Relaxed surfaces of Sc2Ni2CoSi (Cmcm)

Miller indices refer to the conventional cell with roughly a = 5.0 Å, b = 8.6 Å, c = 7.6 Å. A slab's termination, or an adsorbate's site, needn't be the most stable one. Unless it was free, the lattice is the bulk crystal's, which may come from another functional.

A (001) slab with N added as an adsorbate (4 Co, 1 N, 8 Ni, 8 Sc and 4 Si atoms), relaxed in RPBE with the first 15 atoms held:
25
Lattice="5.0674 0 0 0.086 8.7268 0 0 0 22.6064" pbc="T T F"
Si 0.017 0.024 6.273
Sc 2.575 1.177 6.614
Sc 5.083 5.996 6.783
Ni 0.043 1.548 8.071
Ni 1.409 7.959 8.077
Co 3.891 7.959 8.093
Ni 2.596 5.799 8.225
Ni 3.85 3.659 8.257
Co 1.275 3.662 8.354
Sc 2.534 1.477 9.534
Sc 5.118 5.787 9.638
Si 5.151 8.725 9.914
Si 2.579 4.365 10.193
Sc 2.612 7.304 10.469
Sc 0.043 2.887 10.572
Co 1.328 0.687 11.713
Ni 3.809 0.705 11.835
Ni 0.107 7.322 11.836
Ni 2.555 2.809 12.017
Co 3.833 5.117 11.986
Ni 1.276 5.188 11.97
Sc 3.037 6.979 13.475
Sc 4.905 3.48 13.642
Si 2.344 4.28 13.781
N 3.814 5.189 14.162

A (001) slab with N added as an adsorbate (4 Co, 1 N, 8 Ni, 8 Sc and 4 Si atoms), relaxed in RPBE with the first 15 atoms held:
25
Lattice="5.0674 0 0 0.086 8.7268 0 0 0 22.6064" pbc="T T F"
Si 0.017 0.024 6.273
Sc 2.575 1.177 6.614
Sc 5.083 5.996 6.783
Ni 0.043 1.548 8.071
Ni 1.409 7.959 8.077
Co 3.891 7.959 8.093
Ni 2.596 5.799 8.225
Ni 3.85 3.659 8.257
Co 1.275 3.662 8.354
Sc 2.534 1.477 9.534
Sc 5.118 5.787 9.638
Si 5.151 8.725 9.914
Si 2.579 4.365 10.193
Sc 2.612 7.304 10.469
Sc 0.043 2.887 10.572
Co 1.271 0.684 11.821
Ni 3.861 0.731 11.874
Ni 5.119 7.281 11.878
Ni 1.291 5.179 12.016
Co 3.839 5.16 12
Ni 2.544 2.812 12.332
N 2.48 1.005 13.098
Sc 2.626 7.531 13.397
Sc 5.08 3.507 13.593
Si 2.578 4.641 13.901

A (001) slab with N added as an adsorbate (4 Co, 1 N, 8 Ni, 8 Sc and 4 Si atoms), relaxed in RPBE with the first 15 atoms held:
25
Lattice="5.0674 0 0 0.086 8.7268 0 0 0 22.6064" pbc="T T F"
Si 0.017 0.024 6.273
Sc 2.575 1.177 6.614
Sc 5.083 5.996 6.783
Ni 0.043 1.548 8.071
Ni 1.409 7.959 8.077
Co 3.891 7.959 8.093
Ni 2.596 5.799 8.225
Ni 3.85 3.659 8.257
Co 1.275 3.662 8.354
Sc 2.534 1.477 9.534
Sc 5.118 5.787 9.638
Si 5.151 8.725 9.914
Si 2.579 4.365 10.193
Sc 2.612 7.304 10.469
Sc 0.043 2.887 10.572
Co 1.292 0.665 11.85
Ni 3.792 0.745 11.942
Ni 5.12 7.31 11.857
Ni 2.491 2.919 12.044
Ni 1.236 5.237 12.015
Co 3.793 5.251 11.994
N 0.14 1.898 12.516
Sc 2.632 7.199 13.322
Sc 5.059 3.487 13.694
Si 2.537 4.488 13.842

A (001) slab (4 Co, 8 Ni, 8 Sc and 4 Si atoms), relaxed in RPBE with the first 15 atoms held:
24
Lattice="5.0674 0 0 0.086 8.7268 0 0 0 22.6064" pbc="T T F"
Si 0.017 0.024 6.273
Sc 2.575 1.177 6.614
Sc 5.083 5.996 6.783
Ni 0.043 1.548 8.071
Ni 1.409 7.959 8.077
Co 3.891 7.959 8.093
Ni 2.596 5.799 8.225
Ni 3.85 3.659 8.257
Co 1.275 3.662 8.354
Sc 2.534 1.477 9.534
Sc 5.118 5.787 9.638
Si 5.151 8.725 9.914
Si 2.579 4.365 10.193
Sc 2.612 7.304 10.469
Sc 0.043 2.887 10.572
Co 1.302 0.702 11.755
Ni 3.793 0.702 11.848
Ni 5.134 7.29 11.882
Ni 2.535 2.814 12.035
Ni 1.253 5.13 12.03
Co 3.838 5.131 12.011
Sc 2.648 7.098 13.321
Sc 5.068 3.179 13.489
Si 2.558 4.338 13.83
